Relaxed structures from a DFT study of interstitial H in amorphous In-Ga-Zn oxide (In:Ga:Zn = 1:2:1)

They can include metastable forms and reference structures, such as a clean host or a free molecule. Learned potentials proposed many of the starting structures, and made any amorphous part.

A periodic cell (Ga36HIn18O99Zn18, charge -1), relaxed in r2SCAN:
172
Lattice="12.8322 0 0 0 12.8322 0 0 0 12.8322" pbc="T T T"
Zn 7.542 1.403 0.037
Zn 2.137 2.287 0.07
O 6.821 8.021 0.061
O 11.942 9.038 0.34
O 9.574 6.953 0.512
O 8.912 10.036 0.498
O 7.783 12.399 0.572
O 10.635 12.528 0.596
O 4.591 0.155 0.701
O 5.905 10.292 0.747
Ga 10.122 2.691 0.914
O 12.512 6.229 0.864
O 4.351 8.032 0.862
O 6.386 2.669 0.972
O 4.364 5.225 1.059
O 2.973 10.747 1.134
O 1.557 3.675 1.174
O 1.657 7.758 1.223
Ga 7.431 9.351 1.34
In 12.493 0.112 1.389
O 1.704 0.63 1.386
O 11.793 2.18 1.474
O 7.353 5.475 1.53
Ga 9.264 11.67 1.541
Ga 4.673 11.352 1.565
Zn 5.049 1.61 1.969
In 5.642 6.759 1.957
Ga 2.272 9.299 2.036
Ga 7.342 3.739 2.145
Ga 11.873 9.466 2.105
Ga 0.086 3.439 2.224
Zn 3.188 4.217 2.264
Zn 8.892 6.513 2.296
O 9.004 2.919 2.377
O 7.404 7.978 2.681
O 10.651 10.755 2.656
In 0.361 6.587 2.803
O 8.721 0.176 2.889
O 3.708 2.504 2.948
O 0.692 9.875 2.888
O 7.637 10.553 2.924
Zn 2.177 1.327 3.149
O 11.52 7.941 3.092
O 12.214 4.771 3.254
O 4.854 11.149 3.402
O 2.123 5.395 3.452
O 3.273 8.726 3.479
O 12.404 12.828 3.472
O 5.935 0.802 3.663
Ga 7.236 12.226 3.685
O 0.682 2.515 3.839
O 6.551 3.74 3.791
O 4.907 6.196 3.826
Ga 9.29 1.613 3.904
O 9.584 6.043 3.988
Ga 7.611 9.134 4.159
Ga 11.289 11.53 4.226
Zn 3.068 6.898 4.335
Ga 10.418 7.605 4.514
O 10.707 2.608 4.598
Zn 10.737 4.588 4.614
Ga 4.42 9.605 4.57
Ga 12.128 1.415 4.659
O 2.363 0.302 4.777
Zn 0.584 9.296 4.813
Ga 5.928 5.137 4.886
O 0.913 7.34 4.926
In 4.327 12.622 4.855
O 10.304 0.077 4.984
Ga 6.228 2.201 5.031
In 1.265 4.236 5.013
O 9.142 8.838 5.031
O 6.1 9.06 5.198
O 8.043 1.871 5.277
O 7.401 11.778 5.445
O 11.832 10.328 5.456
O 3.808 7.965 5.971
O 4.15 10.804 5.959
O 5.635 3.72 6.073
O 12.443 4.977 6.052
O 6.667 6.389 6.053
O 5.095 1.105 6.227
O 11.16 7.55 6.181
O 12.699 0.944 6.336
O 2.747 5.334 6.334
Ga 1.713 0.925 6.424
O 2.091 2.75 6.409
O 9.52 4.505 6.529
Ga 12.777 6.778 6.56
O 1.341 9.768 6.598
In 9.157 12.286 6.558
Zn 9.058 2.698 6.733
Ga 5.537 7.722 6.671
Zn 6.735 10.605 6.846
Zn 9.781 8.845 6.952
Zn 8.253 5.857 7.095
Ga 2.835 6.996 7.245
Ga 2.79 10.655 7.184
Ga 2.865 3.946 7.53
O 8.686 10.482 7.517
O 2.434 12.442 7.508
Zn 11.157 4.593 7.558
In 12.495 10.43 7.602
O 9.342 1.143 7.81
Ga 5.941 3.629 7.881
O 6.156 8.981 7.929
O 10.998 11.889 7.889
Ga 5.246 0.624 8.023
O 1.181 7.091 7.964
O 8.759 7.482 8.099
O 4.412 6.821 8.212
O 6.071 11.838 8.241
In 11.645 0.952 8.312
O 6.547 1.946 8.338
O 7.121 4.869 8.444
O 11.651 3.045 8.551
O 4.283 3.629 8.603
O 11.677 6.112 8.597
O 11.067 9.177 8.553
O 3.317 9.911 8.8
O 0.91 1.362 8.897
O 1.831 4.287 9.113
Ga 7.42 8.278 9.082
Zn 5.132 10.47 9.206
In 9.847 10.765 9.326
O 4.07 0.688 9.432
Ga 0.492 3.012 9.447
O 0.555 11.209 9.476
In 8.034 1.228 9.584
In 10.413 7.392 9.716
In 2.118 12.672 9.667
O 8.928 3.071 9.799
In 0.448 5.905 9.931
Ga 7.936 4.58 10.045
Ga 4.791 6.914 9.993
O 8.181 9.63 10.19
O 6.573 7.207 10.279
Zn 3.482 3.974 10.352
O 11.292 1.082 10.483
Ga 2.605 9.577 10.521
O 8.845 12.343 10.48
O 9.185 5.83 10.578
In 10.72 3.114 10.833
O 12.675 3.934 10.882
H 8.685 9.075 10.855
O 3.916 8.295 11.04
O 5.703 10.295 11.005
O 4.24 5.579 11.094
O 10.937 10.962 11.127
O 6.587 0.763 11.188
O 0.953 9.109 11.224
Ga 12.751 10.67 11.191
O 2.911 11.266 11.2
O 11.779 6.849 11.303
In 4.526 0.951 11.457
O 1.555 6.542 11.529
O 6.981 4.571 11.616
Ga 10.349 12.822 11.628
O 2.342 0.837 11.657
In 7.225 11.466 11.68
O 3.94 2.926 11.922
In 7.858 6.409 12.153
O 9.409 1.761 12.311
Zn 10.186 8.896 12.349
Ga 5.264 8.979 12.297
Zn 5.364 4.13 12.541
Ga 0.349 7.672 12.525
O 10.387 4.189 12.689
In 3.182 6.585 12.72
O 0.425 11.692 12.654
Ga 11.012 5.897 12.759
Ga 2.223 12.112 12.819

A periodic cell (Ga36HIn18O99Zn18, charge -1), relaxed in HSE06:
172
Lattice="12.8322 0 0 0 12.8322 0 0 0 12.8322" pbc="T T T"
Zn 7.547 1.371 0.032
Zn 2.147 2.267 0.092
O 11.939 9.021 0.337
O 9.578 6.883 0.547
O 7.839 12.341 0.482
O 9.003 9.978 0.613
O 10.652 12.553 0.579
O 4.615 0.142 0.692
O 4.443 7.971 0.818
O 5.903 10.278 0.751
Ga 10.132 2.675 0.924
O 12.549 6.238 0.904
O 6.402 2.645 0.978
O 4.332 5.215 1.06
O 2.97 10.741 1.124
O 1.534 3.651 1.186
O 1.696 7.776 1.195
Ga 7.443 9.362 1.333
In 12.494 0.106 1.396
O 1.696 0.613 1.387
O 11.785 2.165 1.521
Ga 9.3 11.657 1.508
O 7.318 5.454 1.559
Ga 4.671 11.337 1.553
Zn 5.059 1.59 1.974
In 5.628 6.714 1.984
Ga 2.254 9.311 2.04
Ga 11.86 9.457 2.093
Ga 0.075 3.437 2.245
Ga 7.335 3.716 2.159
Zn 3.159 4.21 2.266
Zn 8.853 6.5 2.31
O 9.002 2.904 2.376
O 10.697 10.789 2.647
O 7.367 7.968 2.661
O 8.713 0.16 2.849
In 0.349 6.58 2.834
O 3.697 2.487 2.914
O 0.68 9.875 2.88
O 7.597 10.537 2.949
O 11.522 7.952 3.108
Zn 2.162 1.329 3.151
O 12.19 4.771 3.255
O 3.292 8.714 3.448
O 4.807 11.153 3.394
O 12.42 0.017 3.479
O 2.1 5.382 3.475
O 5.941 0.775 3.675
Ga 7.262 12.213 3.702
O 6.539 3.717 3.799
O 4.898 6.154 3.836
Ga 9.292 1.591 3.88
O 0.678 2.532 3.865
O 9.583 6.048 3.99
Ga 7.588 9.104 4.15
Ga 11.31 11.546 4.22
Zn 3.07 6.898 4.326
Ga 10.405 7.609 4.513
O 10.687 2.599 4.62
Zn 10.733 4.594 4.628
Ga 4.41 9.612 4.551
Ga 12.126 1.428 4.666
O 2.377 0.319 4.783
Zn 0.563 9.322 4.811
Ga 5.92 5.11 4.903
O 0.919 7.364 4.89
In 4.324 12.611 4.859
O 10.291 0.074 4.957
Ga 6.236 2.174 5.039
In 1.272 4.231 5.043
O 9.112 8.811 5.035
O 8.051 1.867 5.249
O 6.078 9.048 5.183
O 11.82 10.354 5.461
O 7.43 11.794 5.462
O 4.112 10.796 5.94
O 3.796 7.947 5.965
O 5.654 3.689 6.083
O 12.46 5.004 6.056
O 6.642 6.371 6.065
O 5.103 1.079 6.231
O 11.178 7.555 6.163
O 12.695 0.948 6.337
O 2.75 5.316 6.348
Ga 1.707 0.921 6.421
O 2.079 2.746 6.432
O 9.541 4.53 6.54
Ga 12.806 6.808 6.512
O 1.314 9.802 6.596
In 9.192 12.291 6.559
Zn 9.122 2.704 6.653
Ga 5.527 7.727 6.658
Zn 6.773 10.616 6.862
Zn 9.793 8.824 6.967
Zn 8.239 5.855 7.118
Ga 2.836 6.982 7.246
Ga 2.773 10.661 7.185
O 8.714 10.501 7.511
O 2.43 12.449 7.511
Ga 2.853 3.939 7.551
Zn 11.166 4.668 7.588
In 12.486 10.453 7.607
O 9.348 1.166 7.781
Ga 5.939 3.608 7.89
O 1.173 7.086 7.927
O 6.164 8.979 7.91
O 11.005 11.919 7.897
Ga 5.238 0.606 8.031
O 8.757 7.484 8.105
O 4.403 6.84 8.215
O 6.045 11.82 8.239
In 11.638 0.976 8.319
O 6.53 1.926 8.354
O 11.659 3.064 8.515
O 7.122 4.836 8.455
O 11.077 9.204 8.534
O 4.281 3.631 8.604
O 11.647 6.148 8.687
O 3.294 9.903 8.791
O 0.89 1.356 8.923
O 1.824 4.283 9.125
Ga 7.426 8.289 9.072
Zn 5.115 10.436 9.188
In 9.86 10.762 9.322
O 4.064 0.676 9.44
Ga 0.477 3.018 9.429
O 0.557 11.22 9.469
In 8.054 1.251 9.553
In 2.112 12.676 9.669
O 8.918 3.076 9.844
In 10.402 7.443 9.827
In 0.419 5.891 9.972
Ga 4.788 6.927 9.991
Ga 7.922 4.584 10.067
O 8.141 9.687 10.163
O 6.566 7.223 10.255
Zn 3.489 3.987 10.357
O 8.847 12.371 10.436
O 11.265 1.125 10.473
Ga 2.596 9.573 10.52
O 9.18 5.809 10.591
In 10.713 3.139 10.845
H 8.645 9.133 10.814
O 12.665 3.923 10.869
O 3.929 8.315 11.034
O 5.675 10.329 11.001
O 4.235 5.594 11.088
O 10.95 11.025 11.099
O 6.58 0.775 11.167
O 0.94 9.115 11.21
Ga 12.753 10.683 11.181
O 2.882 11.263 11.188
O 11.806 6.801 11.36
In 4.522 0.954 11.455
O 1.573 6.556 11.519
Ga 10.342 0.015 11.613
O 6.966 4.616 11.633
In 7.2 11.511 11.583
O 2.356 0.826 11.666
O 3.948 2.919 11.916
In 7.886 6.431 12.147
O 9.406 1.768 12.325
Zn 10.18 8.877 12.309
Ga 5.314 8.974 12.276
Ga 0.361 7.673 12.532
Zn 5.361 4.13 12.557
O 10.449 4.166 12.716
In 3.195 6.597 12.709
O 0.419 11.689 12.657
Ga 11.043 5.882 12.816
O 6.917 8.092 12.812
Ga 2.213 12.099 12.811

A periodic cell (Ga36HIn18O99Zn18, charge -1), relaxed in r2SCAN:
172
Lattice="12.8322 0 0 0 12.8322 0 0 0 12.8322" pbc="T T T"
Zn 7.53 1.456 0.095
O 6.592 7.967 0.161
O 11.858 9.206 0.43
O 8.745 10.084 0.411
O 9.281 6.975 0.526
O 10.571 12.368 0.622
O 4.557 0.184 0.728
O 5.821 10.343 0.711
O 7.692 12.479 0.749
O 12.224 6.326 0.786
Ga 10.059 2.779 0.929
O 4.126 8.13 0.858
O 6.301 2.691 0.99
O 4.214 5.293 0.991
O 1.431 3.625 1.176
O 2.896 10.799 1.161
O 1.509 7.73 1.251
Ga 7.338 9.337 1.33
In 12.408 0.087 1.408
O 1.586 0.628 1.365
O 11.668 2.147 1.534
O 7.153 5.481 1.558
Ga 4.595 11.388 1.595
Ga 9.168 11.655 1.641
In 5.476 6.814 1.914
Zn 4.966 1.628 2.002
Ga 2.25 9.272 1.986
Zn 3.079 4.159 2.136
Ga 7.22 3.767 2.183
Ga 11.809 9.49 2.193
Ga 12.823 3.398 2.255
Zn 8.701 6.488 2.308
O 8.912 2.99 2.379
In 0.262 6.541 2.676
O 7.301 8.035 2.708
O 10.523 10.718 2.758
O 0.672 9.918 2.866
O 7.629 10.611 2.892
O 8.734 0.209 2.998
O 3.634 2.522 2.991
Zn 2.105 1.311 3.094
O 11.454 7.922 3.094
O 12.083 4.777 3.188
O 2.057 5.352 3.392
O 4.86 11.175 3.415
O 3.268 8.765 3.457
O 12.34 12.785 3.498
O 5.917 0.836 3.708
Ga 7.21 12.266 3.732
O 6.468 3.739 3.838
O 4.856 6.213 3.817
Ga 9.219 1.711 3.913
O 0.607 2.487 3.856
O 9.457 5.995 3.975
Zn 3.017 6.907 4.199
Ga 7.608 9.205 4.156
Ga 11.215 11.513 4.289
Ga 10.316 7.55 4.459
O 10.67 2.611 4.6
Zn 10.711 4.591 4.64
Ga 4.419 9.598 4.596
Ga 12.054 1.369 4.692
O 0.943 7.415 4.674
O 2.32 0.353 4.789
Zn 0.649 9.413 4.763
Ga 5.848 5.151 4.912
In 4.28 12.666 4.859
In 1.364 4.148 4.975
O 9.13 8.842 5.022
O 10.331 0.082 5.1
Ga 6.203 2.223 5.095
O 6.136 9.122 5.244
O 8.029 1.948 5.336
O 11.812 10.282 5.48
O 7.466 11.749 5.465
O 3.892 8.021 5.908
O 4.181 10.847 5.945
O 12.509 4.92 5.991
O 5.611 3.737 6.136
O 6.67 6.369 6.058
Ga 12.817 6.767 6.143
O 11.11 7.385 6.108
O 5.106 1.096 6.269
O 2.832 5.327 6.274
O 12.673 1.007 6.384
O 2.127 2.765 6.44
Ga 1.69 0.954 6.47
O 1.377 9.838 6.546
O 9.695 4.495 6.619
In 9.178 12.266 6.649
Ga 5.609 7.749 6.704
Zn 9.117 2.708 6.782
Zn 9.798 8.806 6.909
Zn 6.74 10.586 6.863
Zn 8.282 5.776 7.046
Ga 2.888 7.03 7.1
Ga 2.831 10.701 7.169
Ga 2.893 3.988 7.537
O 1.131 7.125 7.538
O 2.458 12.473 7.506
Zn 11.375 4.617 7.643
O 8.694 10.431 7.561
In 12.508 10.406 7.594
O 9.377 1.148 7.871
Ga 5.971 3.614 7.937
O 8.788 7.391 8.02
O 6.276 8.944 8.003
O 11.011 11.843 7.981
Ga 5.284 0.609 8.061
O 4.41 6.867 8.155
O 6.151 11.844 8.261
In 11.67 0.944 8.363
O 6.575 1.931 8.411
O 7.254 4.767 8.456
O 11.122 9.075 8.467
O 4.295 3.674 8.629
O 11.715 3.08 8.8
O 3.412 10.043 8.777
O 0.959 1.345 8.863
O 11.847 5.943 8.965
O 1.802 4.381 9.11
Ga 7.555 8.242 9.187
Zn 5.21 10.491 9.264
In 9.82 10.607 9.361
O 4.117 0.654 9.473
In 10.382 7.297 9.538
H 2.112 7.92 9.511
O 0.628 11.072 9.473
Ga 0.617 2.993 9.564
In 0.916 6.445 9.593
In 8.067 1.177 9.664
In 2.163 12.631 9.674
O 9.007 2.998 9.95
Ga 4.73 7.027 9.951
Ga 8.019 4.508 10.105
O 6.529 7.176 10.262
O 8.89 8.911 10.301
Zn 3.488 4.042 10.356
Ga 2.483 9.512 10.379
O 11.188 0.872 10.47
O 8.775 12.188 10.546
O 9.138 5.888 10.618
In 10.869 2.919 10.942
O 6.042 10.111 10.931
O 4.045 5.734 11.026
O 3.931 8.401 11.022
O 10.92 10.802 11.145
Ga 12.757 10.665 11.212
O 2.867 11.188 11.199
O 6.582 0.771 11.263
O 0.172 3.09 11.315
O 11.257 7.441 11.448
O 0.914 9.122 11.383
In 4.5 1.051 11.504
O 2.355 0.834 11.634
O 6.905 4.575 11.583
O 1.22 6.443 11.625
Ga 10.305 12.654 11.666
O 3.912 3.005 11.886
In 7.175 11.505 11.875
In 7.661 6.476 12.071
Ga 5.165 9.032 12.294
Zn 10.147 9.083 12.268
O 9.416 1.713 12.392
Ga 0.112 7.754 12.546
Zn 1.599 2.382 12.569
Zn 5.312 4.159 12.58
O 10.409 4.211 12.612
O 0.355 11.83 12.553
Ga 10.721 6.039 12.654
In 2.986 6.656 12.662
Ga 2.171 12.144 12.8

A periodic cell (Ga36HIn18O99Zn18, charge -1), relaxed in HSE06:
172
Lattice="12.8322 0 0 0 12.8322 0 0 0 12.8322" pbc="T T T"
Ga 2.177 12.195 0.005
Zn 7.542 1.45 0.079
O 6.652 7.986 0.137
O 11.94 9.225 0.392
O 9.283 6.928 0.535
O 8.796 10.058 0.454
O 10.584 12.372 0.594
O 4.52 0.154 0.72
O 5.824 10.335 0.698
O 7.718 12.456 0.7
O 12.259 6.338 0.793
O 4.188 8.08 0.818
Ga 10.07 2.799 0.937
O 6.313 2.671 0.992
O 4.192 5.285 1.019
O 2.885 10.774 1.141
O 1.416 3.628 1.214
O 1.527 7.756 1.238
Ga 7.346 9.344 1.322
In 12.395 0.088 1.403
O 1.559 0.622 1.388
O 11.667 2.156 1.556
O 7.118 5.47 1.596
Ga 4.583 11.352 1.589
Ga 9.182 11.647 1.611
In 5.463 6.794 1.939
Zn 4.971 1.605 1.99
Ga 2.219 9.291 2.024
Ga 7.208 3.751 2.186
Zn 3.069 4.16 2.181
Ga 11.82 9.491 2.162
Ga 12.815 3.401 2.295
Zn 8.665 6.483 2.313
O 8.911 2.996 2.375
In 0.269 6.554 2.691
O 7.27 8.039 2.696
O 10.551 10.733 2.724
O 0.655 9.938 2.878
O 7.606 10.612 2.901
O 8.748 0.209 2.969
O 3.639 2.499 2.972
Zn 2.095 1.328 3.113
O 11.444 7.935 3.059
O 12.091 4.796 3.209
O 4.792 11.154 3.413
O 2.049 5.352 3.451
O 3.268 8.742 3.452
O 12.333 12.798 3.49
O 5.921 0.801 3.707
Ga 7.247 12.271 3.739
O 6.454 3.714 3.837
O 4.847 6.196 3.839
Ga 9.221 1.716 3.89
O 0.598 2.502 3.892
O 9.47 6.013 3.963
Ga 7.574 9.194 4.147
Zn 3.011 6.907 4.289
Ga 11.216 11.518 4.269
Ga 10.314 7.575 4.436
O 10.664 2.61 4.6
Ga 4.38 9.588 4.615
Ga 12.045 1.366 4.702
Zn 10.702 4.607 4.651
O 0.909 7.443 4.661
O 2.335 0.354 4.795
Zn 0.611 9.432 4.779
Ga 5.865 5.138 4.908
In 4.283 12.644 4.858
In 1.328 4.173 5.019
O 9.103 8.841 4.999
O 10.33 0.082 5.086
Ga 6.196 2.205 5.089
O 6.105 9.117 5.236
O 8.026 1.942 5.304
O 11.765 10.292 5.481
O 7.489 11.762 5.47
O 12.511 4.975 6.027
O 6.697 6.371 6.019
O 3.85 8.006 5.953
O 4.146 10.841 5.955
O 5.623 3.728 6.132
O 11.102 7.414 6.081
Ga 12.82 6.826 6.166
O 5.099 1.085 6.257
O 12.676 0.998 6.388
O 2.119 2.773 6.441
O 2.725 5.375 6.394
Ga 1.696 0.956 6.458
O 1.337 9.975 6.527
O 9.695 4.489 6.62
In 9.203 12.264 6.641
Zn 9.118 2.697 6.741
Ga 5.61 7.733 6.684
Zn 9.792 8.806 6.893
Zn 6.753 10.599 6.855
Zn 8.277 5.772 7.049
Ga 2.812 10.74 7.198
Ga 2.886 7.059 7.264
O 2.514 12.525 7.53
Ga 2.859 3.978 7.57
O 1.079 7.31 7.556
O 8.701 10.448 7.555
In 12.486 10.427 7.604
Zn 11.367 4.626 7.655
O 9.36 1.145 7.858
Ga 5.96 3.602 7.932
O 8.804 7.386 8.02
O 6.301 8.948 7.983
O 10.997 11.854 7.986
Ga 5.238 0.603 8.059
O 4.555 6.834 8.107
O 6.059 11.819 8.236
In 11.656 0.945 8.367
O 6.546 1.911 8.409
O 7.253 4.739 8.452
O 11.117 9.092 8.47
O 4.292 3.702 8.624
O 11.679 3.079 8.813
O 3.354 9.957 8.782
O 0.914 1.354 8.868
O 11.859 5.949 8.982
O 1.787 4.304 9.154
Ga 7.563 8.221 9.172
Zn 5.216 10.389 9.207
H 2.596 7.094 9.331
In 9.806 10.603 9.353
O 4.095 0.709 9.489
In 10.399 7.309 9.544
O 0.617 11.187 9.456
In 8.049 1.176 9.641
Ga 0.566 2.976 9.596
In 0.942 6.37 9.568
In 2.145 12.714 9.69
Ga 4.713 6.999 9.929
O 8.968 2.983 9.98
Ga 8.01 4.514 10.104
O 6.511 7.211 10.268
O 8.892 8.912 10.281
Zn 3.513 4.057 10.364
O 11.162 0.876 10.46
Ga 2.579 9.652 10.48
O 8.761 12.19 10.533
O 9.129 5.902 10.575
O 6.016 10.122 10.922
In 10.825 2.907 10.953
O 3.914 8.411 11.001
O 4.122 5.724 11.082
O 10.935 10.805 11.119
O 0.941 9.106 11.18
Ga 12.779 10.689 11.167
O 2.922 11.3 11.22
O 6.567 0.764 11.253
O 0.114 3.08 11.337
In 4.486 1.062 11.514
O 11.255 7.442 11.464
O 6.933 4.607 11.601
O 1.247 6.485 11.61
Ga 10.296 12.643 11.644
O 2.331 0.886 11.656
In 7.13 11.53 11.84
O 3.956 3.011 11.88
In 7.69 6.503 12.04
Ga 5.209 8.994 12.275
Zn 10.192 9.109 12.26
O 9.429 1.731 12.41
Ga 0.141 7.75 12.526
Zn 1.545 2.411 12.59
Zn 5.321 4.192 12.582
O 10.424 4.221 12.614
O 0.38 11.804 12.551
Ga 10.747 6.041 12.688
In 3.002 6.642 12.671

A periodic cell (Ga36HIn18O99Zn18, charge -1), relaxed in r2SCAN:
172
Lattice="12.8322 0 0 0 12.8322 0 0 0 12.8322" pbc="T T T"
Zn 7.498 1.433 0.117
O 6.621 7.97 0.136
Ga 2.253 12.287 0.105
O 8.739 10.095 0.349
O 11.904 9.277 0.382
O 9.301 7.013 0.496
O 10.556 12.443 0.608
O 12.212 6.353 0.749
O 5.816 10.333 0.678
O 7.635 12.448 0.747
O 4.451 0.199 0.765
O 4.166 8.107 0.791
Ga 10.038 2.785 0.896
O 6.273 2.679 1.014
O 4.244 5.285 0.964
O 1.42 3.713 1.139
O 1.524 7.714 1.314
Ga 7.35 9.327 1.305
O 2.871 10.848 1.302
In 12.403 0.151 1.449
O 1.591 0.743 1.422
O 11.67 2.186 1.486
O 7.19 5.455 1.519
Ga 4.609 11.366 1.586
Ga 9.148 11.676 1.612
In 5.502 6.807 1.89
Zn 4.899 1.666 2.032
Ga 2.188 9.302 2.044
Zn 3.072 4.206 2.113
Ga 12.817 3.442 2.216
Ga 7.234 3.749 2.185
Ga 11.79 9.503 2.192
Zn 8.743 6.49 2.277
O 8.904 2.93 2.365
In 0.23 6.554 2.669
O 7.302 7.989 2.68
O 10.508 10.764 2.679
O 0.629 9.905 2.937
O 7.654 10.534 2.853
O 8.602 0.152 3.02
O 3.61 2.611 3.044
O 11.375 7.912 3.024
O 12.002 4.805 3.097
Zn 2.121 1.352 3.153
O 2.033 5.357 3.389
O 3.364 8.77 3.389
O 5.027 11.235 3.41
O 12.289 12.812 3.52
Ga 6.998 12.163 3.606
O 5.849 0.894 3.711
O 0.588 2.526 3.825
O 4.861 6.147 3.771
Ga 9.196 1.633 3.911
O 6.576 3.723 3.879
O 9.431 5.997 3.972
Zn 3.034 6.921 4.107
Ga 7.625 9.141 4.131
Ga 11.123 11.543 4.259
Ga 10.304 7.541 4.472
O 10.625 2.607 4.551
Zn 10.677 4.571 4.562
O 0.976 7.457 4.617
Ga 4.439 9.562 4.616
Ga 12.046 1.426 4.671
O 2.311 0.357 4.818
Ga 5.855 5.125 4.907
Zn 0.536 9.438 4.894
In 4.273 12.656 4.909
In 1.471 4.095 4.969
O 9.123 8.826 5.04
O 10.258 0.104 5.091
Ga 6.21 2.197 5.109
O 6.158 9.108 5.239
O 11.64 10.212 5.334
O 8.04 1.818 5.438
O 7.206 11.748 5.394
O 12.561 4.871 5.914
O 3.942 7.97 5.852
O 4.029 10.811 5.895
O 6.678 6.351 6.033
Ga 0.042 6.703 6.035
O 5.638 3.704 6.14
O 11.209 7.415 6.067
O 2.971 5.221 6.234
O 5.114 1.08 6.308
O 12.64 1.089 6.363
Ga 1.648 0.927 6.51
O 2.155 2.719 6.457
In 8.776 12.589 6.453
O 9.705 4.508 6.554
Zn 10.379 9.362 6.598
Ga 5.662 7.749 6.683
O 1.285 9.731 6.708
Zn 9.137 2.756 6.848
Zn 6.916 10.507 6.887
Zn 8.315 5.82 7.016
Ga 2.978 6.919 7.012
Ga 2.732 10.696 7.189
O 8.937 10.706 7.406
Ga 2.95 3.924 7.548
O 1.22 6.981 7.462
O 2.426 12.462 7.547
Zn 11.402 4.608 7.553
O 9.454 1.133 7.878
Ga 6.02 3.573 7.94
O 6.338 8.952 7.987
Ga 5.335 0.576 8.085
O 4.443 6.903 8.141
O 8.763 7.349 8.064
O 6.216 11.81 8.232
In 11.655 0.999 8.312
O 6.659 1.887 8.398
O 7.293 4.747 8.422
O 11.159 9.043 8.435
O 11.532 11.771 8.361
In 0.434 9.087 8.549
O 4.35 3.637 8.645
O 11.737 3.095 8.746
O 0.973 1.356 8.843
O 3.378 10.1 8.837
O 11.784 5.864 8.941
H 12.318 11.527 8.901
O 1.845 4.377 9.091
Ga 7.593 8.221 9.202
Zn 5.236 10.459 9.211
In 9.933 10.635 9.287
O 4.142 0.65 9.469
Ga 0.63 3.01 9.523
In 10.364 7.291 9.455
In 0.834 6.396 9.606
In 8.12 1.204 9.744
In 2.171 12.692 9.724
O 9.054 3.041 9.877
Ga 4.745 7.051 9.939
O 0.847 10.943 9.854
Ga 8.05 4.541 10.079
O 6.536 7.185 10.281
O 8.924 8.998 10.256
Zn 3.527 4.044 10.359
O 11.202 0.941 10.477
O 8.835 12.185 10.522
Ga 2.565 9.81 10.587
O 9.164 5.904 10.659
In 10.888 2.978 10.919
O 6.077 10.077 10.886
O 4.054 5.755 10.996
O 3.894 8.44 10.953
O 10.984 10.81 11.16
O 6.587 0.733 11.262
O 0.178 3.189 11.265
O 11.297 7.487 11.39
O 3.148 11.379 11.396
In 4.494 1.001 11.512
O 6.92 4.544 11.549
O 2.3 0.916 11.64
O 1.266 6.424 11.615
Ga 12.748 10.523 11.64
Ga 10.366 12.65 11.633
O 1.168 9.151 11.688
In 7.237 11.457 11.831
O 3.954 2.985 11.871
In 7.655 6.432 12.099
Ga 5.188 9.018 12.245
Zn 10.115 9.062 12.195
O 9.346 1.759 12.358
Zn 1.588 2.484 12.533
Zn 5.346 4.122 12.583
O 10.418 4.234 12.602
Ga 10.718 6.069 12.58
In 3.015 6.659 12.649
Ga 0.175 7.719 12.562
O 0.435 11.859 12.729
